Relaxed structures: Pnma Sb2Se3(101) on Cc Cu2SiSe3(010)

2 cells of Sb2Se3(101) on 3 of Cu2SiSe3(010), with [010] along [101]; the film is strained by −2.5% and −3.0% in the plane and +2.0% along its normal. The learned potential PET-MAD placed the film on the substrate, for up to three pairs of terminations. DFT then relaxed up to 6 Å on each side of the interface, with the rest of the substrate held and the rest of the film rigid, and the same atoms of each slab alone.

The interface (48 Cu, 48 Sb, 144 Se and 24 Si atoms), relaxed in r2SCAN+rVV10:
264
Lattice="-4.5452 6.3166 0 -15.4141 -6.3166 0 0 0 64" pbc="T T F"
Se -17.592 -0.908 7.041
Se -10.939 -0.908 7.041
Se -4.286 -0.908 7.041
Se -15.346 -3.877 7.199
Se -13.238 2.44 7.199
Se -6.585 2.44 7.199
Si -17.223 -2.92 7.896
Si -10.57 -2.92 7.896
Si -8.462 3.396 7.896
Cu -14.851 -6.053 8.046
Cu -12.743 0.263 8.046
Cu -6.09 0.263 8.046
Cu -16.703 -0.162 9.14
Cu -10.049 -0.162 9.14
Cu -3.396 -0.162 9.14
Se -12.015 -4.019 9.193
Se -9.907 2.298 9.193
Se -3.254 2.298 9.193
Cu -14.309 -3.243 9.286
Cu -12.201 3.074 9.286
Cu -5.548 3.074 9.286
Se -14.34 -0.817 9.412
Se -7.686 -0.816 9.412
Se -5.579 5.5 9.412
Cu -11.051 -3.156 11.201
Si -13.204 -0.161 11.229
Si -6.551 -0.161 11.229
Cu -8.943 3.161 11.201
Cu -2.29 3.161 11.201
Si -4.443 6.156 11.229
Se -15.406 -4.074 11.309
Se -17.68 -0.764 11.255
Se -11.027 -0.764 11.255
Se -4.374 -0.764 11.255
Se -13.298 2.242 11.309
Se -6.645 2.242 11.309
Se -12.065 -3.931 13.223
Si -14.235 -3.311 13.224
Se -14.359 -0.912 13.153
Se -7.706 -0.912 13.153
Cu -16.632 -0.002 13.248
Cu -9.979 -0.002 13.248
Cu -3.326 -0.002 13.248
Se -9.957 2.386 13.223
Se -3.304 2.386 13.223
Si -12.127 3.006 13.224
Si -5.474 3.006 13.224
Se -5.598 5.404 13.153
Se -15.375 -3.958 15.062
Cu -19.905 -0.017 15.097
Cu -13.252 -0.017 15.097
Cu -6.598 -0.017 15.097
Se -13.267 2.358 15.062
Se -6.614 2.358 15.062
Cu -17.632 -3.175 15.212
Cu -10.979 -3.175 15.212
Se -17.647 -0.8 15.247
Se -10.994 -0.8 15.247
Se -4.341 -0.8 15.247
Cu -8.871 3.141 15.212
Cu -14.36 -3.161 17.061
Se -14.338 -0.773 17.086
Se -7.684 -0.773 17.086
Si -16.508 -0.152 17.085
Si -9.854 -0.152 17.085
Si -3.201 -0.152 17.085
Cu -12.252 3.156 17.061
Cu -5.599 3.156 17.061
Se -5.577 5.544 17.086
Se -12.087 -4.071 17.156
Se -9.979 2.246 17.156
Se -3.326 2.246 17.156
Se -17.686 -0.912 18.996
Se -11.033 -0.912 18.996
Se -4.38 -0.912 18.996
Se -15.392 -3.931 19.065
Si -17.562 -3.311 19.067
Si -10.909 -3.311 19.067
Cu -13.306 -0.002 19.091
Cu -6.653 -0.002 19.091
Se -13.284 2.386 19.065
Se -6.63 2.386 19.065
Si -8.801 3.006 19.067
Cu -4.545 6.314 19.091
Se -12.048 -3.958 20.905
Cu -16.578 -0.017 20.939
Cu -9.925 -0.017 20.939
Cu -3.272 -0.017 20.939
Se -9.94 2.358 20.905
Se -3.287 2.358 20.905
Cu -14.305 -3.175 21.055
Se -14.32 -0.8 21.09
Se -7.667 -0.8 21.09
Cu -12.198 3.141 21.055
Cu -5.544 3.141 21.055
Se -5.56 5.517 21.09
Cu -11.033 -3.161 22.903
Se -17.664 -0.773 22.929
Se -11.011 -0.773 22.929
Se -4.358 -0.773 22.929
Si -19.834 -0.152 22.928
Si -13.181 -0.152 22.928
Si -6.528 -0.152 22.928
Cu -8.925 3.156 22.903
Cu -2.272 3.156 22.903
Se -15.413 -4.071 22.998
Se -13.305 2.246 22.998
Se -6.652 2.246 22.998
Se -14.349 -0.906 24.842
Se -5.613 5.414 24.84
Se -12.058 -3.909 24.897
Si -14.225 -3.292 24.867
Se -7.688 -0.912 24.867
Cu -16.597 0.02 24.889
Se -9.974 2.354 24.894
Se -3.304 2.372 24.899
Si -12.149 2.99 24.937
Si -5.473 3.003 24.942
Cu -9.989 -0.04 24.966
Cu -3.365 -0.023 24.993
Cu -15.291 -6.261 26.696
Se -15.367 -3.89 26.7
Se -13.311 2.24 26.748
Cu -17.61 -3.131 26.823
Cu -6.537 -0.013 26.805
Se -6.557 2.37 26.814
Cu -8.814 3.137 26.835
Se -11.005 -1.012 26.884
Se -17.625 -0.752 26.885
Cu -13.235 -0.211 26.935
Cu -11.117 -3.492 27.148
Se -4.266 -0.809 27.071
Cu -14.033 -2.574 28.123
Si -16.261 0.584 28.073
Cu -7.652 -3.068 28.64
Si -9.881 0.089 28.55
Se -7.755 -0.678 28.741
Si -2.921 -0.052 28.741
Se -9.961 2.32 28.733
Cu -5.22 3.084 28.695
Se -5.323 5.515 28.753
Se -2.968 2.239 28.889
Se -14.495 -0.462 28.998
Se -12.362 -3.883 29.169
Se -11.399 -0.533 30.367
Se -9.163 -3.658 30.494
Se -3.563 -0.813 30.963
Se -5.759 2.342 31.187
Sb -5.504 4.888 31.818
Se -7.978 -0.123 31.909
Sb -3.221 1.799 31.853
Se -10.231 3.008 31.889
Sb -9.968 -1.827 32.223
Sb -12.249 1.379 32.228
Se -17.902 -1.88 33.135
Se -15.508 -4.99 33.252
Sb -6.275 -1.326 33.75
Sb -8.52 1.842 33.764
Sb -17.306 0.9 34.135
Sb -14.964 -2.236 34.163
Se -6.066 4.305 34.438
Se -3.752 1.081 34.479
Se -8.282 -2.768 34.554
Se -10.532 0.448 34.642
Se -12.409 -2.86 35.077
Se -14.653 0.318 35.119
Sb -3.492 3.689 35.418
Sb -1.175 0.56 35.49
Se -7.035 0.572 35.938
Se -9.321 3.759 35.954
Se -16.075 -2.989 36.356
Se -18.31 0.126 36.365
Sb -9.104 -0.788 36.738
Sb -11.377 2.37 36.738
Sb -12.626 -3.355 37.754
Sb -14.898 -0.196 37.754
Se -10.023 -3.876 37.97
Se -12.295 -0.718 37.97
Sb -5.269 -0.454 38.258
Sb -7.542 2.704 38.258
Se -7.408 -1.996 38.624
Se -9.681 1.163 38.624
Se -2.765 1.352 38.822
Se -5.038 4.511 38.822
Se -6.384 1.144 40.102
Se -8.657 4.302 40.102
Se -14.883 -4.975 40.301
Se -17.155 -1.817 40.301
Sb -1.604 -0.206 40.665
Sb -3.877 2.952 40.665
Se -12.258 -3.088 40.969
Se -14.53 0.07 40.969
Sb -9.655 -3.609 41.174
Sb -11.928 -0.451 41.174
Sb -15.459 -3.022 42.187
Se -8.975 -0.726 42.214
Sb -17.732 0.137 42.187
Se -11.247 2.432 42.214
Sb -6.111 -1.063 42.831
Sb -8.384 2.095 42.831
Se -2.039 1.876 43.069
Se -4.312 5.035 43.069
Se -5.787 1.576 43.645
Se -8.06 4.734 43.645
Se -10.118 -3.948 43.808
Se -12.391 -0.79 43.808
Se -13.88 -4.254 44.378
Se -16.152 -1.096 44.378
Sb -9.801 -1.306 44.625
Sb -12.074 1.853 44.625
Se -6.933 -1.643 45.241
Se -9.205 1.516 45.241
Sb -15.874 -5.669 45.259
Sb -18.146 -2.51 45.259
Sb -6.253 1.24 46.276
Sb -8.526 4.398 46.276
Se -3.651 0.718 46.491
Se -5.923 3.876 46.491
Sb -14.311 -2.176 46.779
Sb -16.584 0.982 46.779
Se -16.45 -3.718 47.145
Se -18.723 -0.56 47.145
Se -9.534 -3.528 47.344
Se -11.807 -0.37 47.344
Se -13.153 -3.737 48.623
Se -15.426 -0.579 48.623
Se -8.511 -0.381 48.822
Se -10.783 2.778 48.822
Sb -10.646 -1.929 49.186
Sb -12.919 1.23 49.186
Se -5.886 1.506 49.49
Se -8.158 4.665 49.49
Sb -3.283 0.985 49.696
Sb -5.556 4.143 49.696
Se -15.744 -5.607 50.735
Se -18.017 -2.449 50.735
Sb -6.815 -1.586 50.708
Sb -9.087 1.573 50.708
Sb -15.144 -2.776 51.395
Sb -17.417 0.382 51.395
Se -8.817 -3.008 51.571
Se -11.089 0.15 51.571
Se -12.508 -3.27 52.218
Se -14.78 -0.111 52.218
Se -3.761 0.632 52.318
Se -6.034 3.79 52.318
Se -7.494 0.348 52.798
Se -9.766 3.506 52.798
Sb -1.17 0.105 53.117
Sb -3.443 3.263 53.117
Se -15.994 -3.385 53.753
Sb -9.42 -1.042 53.791
Se -18.266 -0.227 53.753
Sb -11.693 2.116 53.791
Sb -12.933 -3.582 54.807
Sb -15.206 -0.424 54.807
Sb -5.538 -0.638 55.282
Sb -7.81 2.52 55.282
Se -10.427 -4.171 55.381
Se -12.7 -1.013 55.381
Se -7.661 -2.173 55.655
Se -9.934 0.986 55.655
Se -6.284 1.225 56.979
Se -8.557 4.383 56.979

The strained slab of Pnma Sb2Se3(101) alone (48 Sb and 72 Se atoms), relaxed in r2SCAN+rVV10:
120
Lattice="-4.5452 6.3166 0 -15.4141 -6.3166 0 0 0 40.32" pbc="T T F"
Se -9.7 -3.642 6.9
Se -11.972 -0.483 6.899
Se -8.333 -0.264 8.207
Se -10.605 2.894 8.207
Se -5.538 1.758 8.43
Se -7.811 4.916 8.43
Sb -10.454 -1.786 8.598
Sb -12.727 1.372 8.597
Sb -3.031 1.165 8.987
Sb -5.303 4.325 8.987
Sb -6.54 -1.37 10.044
Sb -8.813 1.788 10.046
Se -15.377 -5.341 10.076
Se -17.649 -2.183 10.077
Sb -14.791 -2.524 10.733
Sb -17.067 0.632 10.732
Se -8.454 -2.746 11.073
Se -10.727 0.412 11.074
Se -12.197 -3.053 11.564
Se -14.47 0.106 11.564
Se -3.469 0.849 11.556
Se -5.742 4.008 11.556
Se -7.133 0.6 12.262
Se -9.406 3.759 12.263
Sb -0.836 0.349 12.425
Sb -3.109 3.507 12.425
Se -15.675 -3.159 13.083
Se -17.948 -0.001 13.082
Sb -9.117 -0.805 13.165
Sb -11.39 2.353 13.165
Sb -12.639 -3.372 14.182
Sb -14.911 -0.213 14.182
Se -10.036 -3.893 14.398
Se -12.309 -0.735 14.398
Sb -5.282 -0.471 14.685
Sb -7.555 2.688 14.685
Se -7.421 -2.013 15.052
Se -9.694 1.146 15.052
Se -2.778 1.335 15.25
Se -5.051 4.494 15.25
Se -6.397 1.127 16.529
Se -8.67 4.285 16.529
Se -14.896 -4.992 16.728
Se -17.169 -1.834 16.728
Sb -1.617 -0.223 17.093
Sb -3.89 2.935 17.093
Se -12.271 -3.105 17.396
Se -14.544 0.054 17.396
Sb -9.669 -3.626 17.602
Sb -11.941 -0.468 17.602
Sb -15.473 -3.038 18.614
Se -8.988 -0.743 18.641
Sb -17.745 0.12 18.614
Se -11.26 2.415 18.641
Sb -6.124 -1.08 19.259
Sb -8.397 2.078 19.259
Se -2.052 1.859 19.496
Se -4.325 5.018 19.496
Se -5.8 1.559 20.072
Se -8.073 4.717 20.072
Se -10.131 -3.965 20.235
Se -12.404 -0.807 20.235
Se -13.893 -4.271 20.806
Se -16.166 -1.113 20.806
Sb -9.815 -1.323 21.052
Sb -12.087 1.836 21.052
Se -6.946 -1.66 21.669
Sb -0.473 0.631 21.687
Se -9.219 1.499 21.669
Sb -2.745 3.789 21.687
Sb -6.267 1.223 22.703
Sb -8.539 4.381 22.703
Se -3.664 0.701 22.919
Se -5.936 3.86 22.919
Sb -14.324 -2.193 23.207
Sb -16.597 0.965 23.207
Se -16.463 -3.735 23.573
Se -18.736 -0.577 23.573
Se -9.548 -3.545 23.771
Se -11.82 -0.387 23.771
Se -13.167 -3.754 25.05
Se -15.439 -0.596 25.05
Se -8.524 -0.398 25.249
Se -10.796 2.761 25.249
Sb -10.659 -1.946 25.614
Sb -12.932 1.213 25.614
Se -5.899 1.489 25.918
Se -8.171 4.648 25.918
Sb -3.297 0.968 26.123
Sb -5.569 4.126 26.123
Sb -6.828 -1.603 27.135
Sb -9.101 1.556 27.135
Se -15.757 -5.624 27.162
Se -18.03 -2.466 27.162
Sb -15.157 -2.793 27.823
Sb -17.43 0.365 27.823
Se -8.83 -3.025 27.999
Se -11.103 0.133 27.999
Se -12.521 -3.287 28.646
Se -14.794 -0.128 28.646
Se -3.774 0.615 28.745
Se -6.047 3.773 28.745
Se -7.507 0.331 29.226
Se -9.78 3.489 29.226
Sb -1.183 0.088 29.544
Sb -3.456 3.246 29.544
Se -16.007 -3.402 30.181
Sb -9.433 -1.059 30.218
Se -18.279 -0.244 30.181
Sb -11.706 2.099 30.218
Sb -12.946 -3.599 31.235
Sb -15.219 -0.441 31.235
Sb -5.551 -0.655 31.709
Sb -7.823 2.503 31.709
Se -10.441 -4.188 31.809
Se -12.713 -1.03 31.809
Se -7.674 -2.19 32.083
Se -9.947 0.969 32.083
Se -6.297 1.208 33.406
Se -8.57 4.366 33.406
